Orthorhombic V11Mo from first principles

The starting structure is a guess, made by putting other elements into another crystal's structure, and relaxing or resizing it with learned potentials.

How was it computed?
The geometry is from r2SCAN (our DFT code, 500 eV cutoff) under symmetry constraints. Single-point runs followed with the hybrid HSE06 (our DFT code). Values from PBEsol (our DFT code) follow a separate relaxation.

Computing times, on virtual CPUs of a shared AMD EPYC server
Method | k-points | One run
r2SCAN (our DFT code) | 8×8×8 | 2 min on 1 CPU
r2SCAN (VASP) | 8×8×8 | not given
PBEsol (our DFT code) | 8×8×8 | 85 s on 1 CPU
r2SCAN (our DFT code, second run) | 8×8×8 | 82 s on 2 CPUs
HSE06 (our DFT code) | 8×8×8 | 60 s on 16 CPUs
One run is the wall time to compute the 12-atom cell from scratch, at fixed geometry with those k-points, plus any analysis of its bands, orbitals and charges, which differs between methods.

HSE06 tends to make a metal's bands too wide and its moments too large, so a GGA is often nearer to measurement. The density of states is a broadened average over interpolated bands, and can be 20% or more from the value at the Fermi level itself. The k-mesh alone can make changes of about 3% in the density of states, so its trend here is hardly resolved.

Where are the atoms?
The crystal is orthorhombic (Immm). Its primitive cell in extended XYZ format, in Å:
12
Lattice="-4.2179 0 0 0 5.9914 0 2.1089 -2.9957 -6.3806" pbc="T T T"
V 0 0 0
V -2.109 4.5 0
V -2.109 1.491 0
V -2.109 2.996 -2.198
V 0 0 -4.183
V 0 2.996 -4.252
V -2.109 0 -2.129
V -2.109 -1.504 -4.25
V 0 4.5 -2.131
V -2.109 1.504 -4.25
V 0 1.492 -2.131
Mo 0 2.996 0

What is known of its stability?
At 0 K, PBEsol finds no imaginary vibration at the zone centre.

What does the calculation predict?
Property | Method and value
Formation energy (eV/atom) | r2SCAN gives −0.029, PBEsol gives −0.029
Volume per atom (Å³) | r2SCAN gives 13.44, PBEsol gives 13.13
Bulk modulus (GPa) | PBEsol gives 204
Density of states within 0.4 eV of E_F (states/eV per atom) | r2SCAN gives 1.48, HSE06 gives 1.18, PBEsol gives 1.51
Shear modulus (GPa) | PBEsol gives 45

It has no band gap in r2SCAN, and the states at the Fermi level are mainly V d. It has none in HSE06 either.